Relaxed surfaces of SbCaTa2N3O3 (R3)

Miller indices refer to the conventional cell with roughly a = 5.5 Å, c = 14.4 Å. A slab's termination, or an adsorbate's site, needn't be the most stable one. Unless it was free, the lattice is the bulk crystal's, which may come from another functional.

A (10-11) slab (3 Ca, 9 N, 9 O, 3 Sb and 6 Ta atoms), relaxed in r2SCAN with the first 12 atoms held:
30
Lattice="5.644 0 0 -2.822 4.9485 0 0 0 28.5239" pbc="T T F"
N 3.258 3.232 11.783
O 1.758 0.721 12.125
Ta 2.822 4.759 12.958
N 1.208 3.904 13.71
Ca 2.822 1.708 14.022
O -0.458 1.463 14.252
N -1.644 4.152 14.423
Ta 0 3.419 15.151
O 1.521 2.069 15.992
Sb 0 0.455 16.184
N 0.436 4.841 16.399
O -1.064 2.33 16.741
O 0.12 3.642 6.839
Ta 0.028 3.42 8.556
N 4.457 2.037 9.177
N 1.722 2.949 9.372
O 2.281 0.067 9.549
Ca 0.019 0.109 9.648
Ta 2.976 1.876 10.339
O 4.307 0.47 11.479
Sb -0.004 3.863 11.857
Ta 2.761 1.635 17.59
N 1.173 0.562 18.179
O 2.286 3.307 18.324
Ca 0.01 3.48 18.595
N 3.797 0.998 19.334
Ta 0.038 0.332 19.709
N 0.856 1.791 20.598
O 3.368 3.734 20.735
Sb 2.806 1.838 21.108

A (01-12) slab (3 Ca, 9 N, 9 O, 3 Sb and 6 Ta atoms), relaxed in r2SCAN with the first 10 atoms held:
30
Lattice="5.644 0 0 0 5.6966 0 0 0 25.332" pbc="T T F"
N 3.258 2.793 11.519
O 5.186 5.452 11.534
Ca 2.822 0.086 11.597
Sb 0 3.296 11.85
O 1.521 4.398 13.045
N 1.208 1.625 13.193
Ta 2.822 2.736 13.445
Ta 0 0.174 13.645
O 4.58 3.945 13.695
N 4 1.193 13.813
N 0.512 5.494 7.577
Sb 2.438 0.407 7.712
O 2.227 2.474 7.667
Ca 0.006 3.054 7.798
N 3.93 4.494 9.156
O 4.551 1.645 9.255
Ta 5.513 5.658 9.385
Ta 2.747 2.993 9.59
O 1.85 0.959 9.7
N 1.1 3.928 9.95
O 2.325 3.035 15.551
Ca 5.598 2.957 15.579
N 0.164 5.569 15.606
Sb 3.379 0.109 15.879
O 4.217 1.544 17.095
Ta 2.681 3.026 17.388
N 4.088 4.416 17.439
Ta 0.208 5.622 17.494
O 1.497 1.372 17.8
N 1.251 4.144 17.95

A (0001) slab (6 Ca, 18 N, 18 O, 6 Sb and 12 Ta atoms), relaxed in r2SCAN with the first 28 atoms held:
60
Lattice="5.644 0 0 0 9.7757 0 0 0 29.0377" pbc="T T F"
O 1.758 0.487 12.183
O 4.343 1.279 12.183
O 2.364 3.122 12.183
O 4.58 5.374 12.183
O 1.521 6.167 12.183
O 5.186 8.01 12.183
Ca 0 3.259 12.49
Ca 2.822 8.146 12.49
Ta 2.822 1.629 13.734
Ta 0 6.517 13.734
N 1.178 2.075 14.666
N 4.03 2.83 14.666
N 0.436 4.871 14.666
N 4 6.963 14.666
N 1.208 7.718 14.666
N 3.258 9.759 14.666
Sb 0 0 15.267
Sb 2.822 4.888 15.267
Ta 0 3.259 15.721
Ta 2.822 8.146 15.721
O 5.186 1.492 16.855
O 1.758 3.745 16.855
O 4.343 4.538 16.855
O 2.364 6.38 16.855
O 4.58 8.633 16.855
O 1.521 9.426 16.855
Ca 2.822 1.629 17.163
Ca 0 6.517 17.163
O 5.242 3.765 7.506
O 2.152 9.164 7.531
O 4.313 7.448 7.853
Ca 0.062 9.351 7.902
Ca 3.651 5.237 8.074
Ta 2.976 8.307 8.977
Ta 0.267 3.278 9.156
N 0.513 1.409 9.65
N 1.86 4.27 9.617
N 1.123 8.416 10.018
N 4.061 9.478 9.965
N 3.316 6.592 10.147
N 4.439 3.692 10.313
Sb 3.143 1.893 10.53
Sb 5.595 6.708 10.543
Ta 0.191 0.054 10.988
Ta 2.876 5.023 11.146
Ta 5.627 9.721 18.398
Ta 2.873 4.774 18.462
N 0.591 8.085 19.096
N 3.448 2.974 19.193
N 4.24 6.03 19.198
N 3.77 9.703 19.334
N 0.853 1.381 19.506
N 1.448 5.279 19.588
Ta 0.103 6.599 20.156
Sb 5.272 2.976 20.273
Ta 2.791 1.2 20.396
Sb 3.09 8.011 20.664
O 4.139 1.91 21.536
O 4.794 7.513 21.605
O 2.296 9.629 21.623
